Relaxed structures: P63/mmc Zr(0001) on P63/mmc Ru(10-11)

6 cells of Zr(0001) on 4 of Ru(10-11), with [1-100] along [1-210]; the film is strained by +0.2% and −3.7% in the plane and +1.1% along its normal. The learned potential PET-MAD placed the film on the substrate, for up to three pairs of terminations. DFT then relaxed up to 6 Å on each side of the interface, with the rest of the substrate held and the rest of the film rigid, and the same atoms of each slab alone.

The interface (Ru48Zr30), relaxed in r2SCAN+rVV10:
78
Lattice="-5.3983 0 0 0 -9.7305 0 0 0 36" pbc="T T F"
Ru -2.7 -5.038 6.575
Ru -0.001 -5.038 6.575
Ru -4.05 -0.173 6.575
Ru -1.351 -0.173 6.575
Ru -4.049 -7.259 6.859
Ru -1.35 -7.259 6.859
Ru -2.699 -2.393 6.859
Ru 0 -2.393 6.859
Ru -2.701 -8.813 8.531
Ru -0.002 -8.813 8.531
Ru -4.051 -3.947 8.531
Ru -1.352 -3.947 8.531
Ru -2.7 -6.187 8.835
Ru 0 -6.187 8.835
Ru -4.049 -1.321 8.835
Ru -1.35 -1.321 8.835
Ru -4.049 -7.674 10.584
Ru -1.35 -7.674 10.584
Ru -2.7 -2.808 10.584
Ru -0.001 -2.808 10.584
Ru -4.049 -5.054 10.921
Ru -1.35 -5.054 10.921
Ru -2.7 -0.189 10.921
Ru 0 -0.189 10.921
Ru -2.694 -6.551 12.622
Ru -5.396 -6.538 12.628
Ru -4.054 -1.675 12.618
Ru -1.342 -1.672 12.618
Ru -4.048 -8.777 12.972
Ru -1.336 -8.781 12.968
Ru -2.695 -3.908 12.952
Ru 0 -3.913 12.962
Ru -1.373 -5.416 14.649
Ru -4.015 -5.406 14.657
Ru -5.387 -0.54 14.655
Ru -2.691 -0.506 14.654
Ru -2.68 -7.667 15.045
Ru -4.017 -2.783 15.005
Ru -1.387 -2.791 15.002
Ru -5.375 -7.642 15.05
Ru -5.386 -4.327 16.548
Ru -1.287 -9.167 16.724
Ru -4.081 -9.168 16.757
Ru -2.676 -4.293 16.82
Ru -0.026 -1.781 17.002
Ru -2.728 -1.603 17.013
Ru -3.975 -6.512 17.075
Ru -1.319 -6.531 17.098
Zr -2.494 -8.975 18.997
Zr -5.109 -4.293 19.029
Zr -5.206 -7.53 19.092
Zr -2.368 -2.637 19.215
Zr -5.123 -0.928 19.268
Zr -2.468 -5.814 19.355
Zr -0.606 -9.024 21.747
Zr -3.301 -7.51 21.768
Zr -0.492 -5.832 21.776
Zr -3.299 -4.15 21.782
Zr -0.557 -2.65 21.781
Zr -3.204 -0.924 21.773
Zr -2.462 -9.075 24.368
Zr -5.161 -7.453 24.368
Zr -2.462 -5.831 24.368
Zr -5.161 -4.21 24.368
Zr -2.462 -2.588 24.368
Zr -5.161 -0.966 24.368
Zr -0.598 -9.082 27.004
Zr -3.297 -7.46 27.004
Zr -0.598 -5.838 27.004
Zr -3.297 -4.217 27.004
Zr -0.598 -2.595 27.004
Zr -3.297 -0.973 27.004
Zr -2.527 -9.09 29.446
Zr -5.226 -7.469 29.446
Zr -2.527 -5.847 29.446
Zr -5.226 -4.225 29.446
Zr -2.527 -2.603 29.446
Zr -5.226 -0.982 29.446

The strained slab of P63/mmc Zr(0001) alone (Zr30), relaxed in r2SCAN+rVV10:
30
Lattice="-5.3983 0 0 0 -9.7305 0 0 0 24" pbc="T T F"
Zr -2.37 -9.09 6.912
Zr -5.069 -7.468 6.912
Zr -2.37 -5.846 6.912
Zr -5.069 -4.224 6.912
Zr -2.37 -2.603 6.912
Zr -5.069 -0.981 6.912
Zr -0.487 -9.091 9.348
Zr -3.187 -7.469 9.348
Zr -0.487 -5.848 9.348
Zr -3.187 -4.226 9.348
Zr -0.487 -2.604 9.348
Zr -3.187 -0.983 9.348
Zr -2.372 -9.088 11.997
Zr -5.071 -7.466 11.997
Zr -2.372 -5.844 11.997
Zr -5.071 -4.222 11.997
Zr -2.372 -2.601 11.997
Zr -5.071 -0.979 11.997
Zr -0.508 -9.095 14.632
Zr -3.208 -7.473 14.632
Zr -0.508 -5.851 14.632
Zr -3.208 -4.229 14.632
Zr -0.508 -2.608 14.632
Zr -3.208 -0.986 14.632
Zr -2.437 -9.103 17.075
Zr -5.136 -7.481 17.075
Zr -2.437 -5.86 17.075
Zr -5.136 -4.238 17.075
Zr -2.437 -2.616 17.075
Zr -5.136 -0.994 17.075
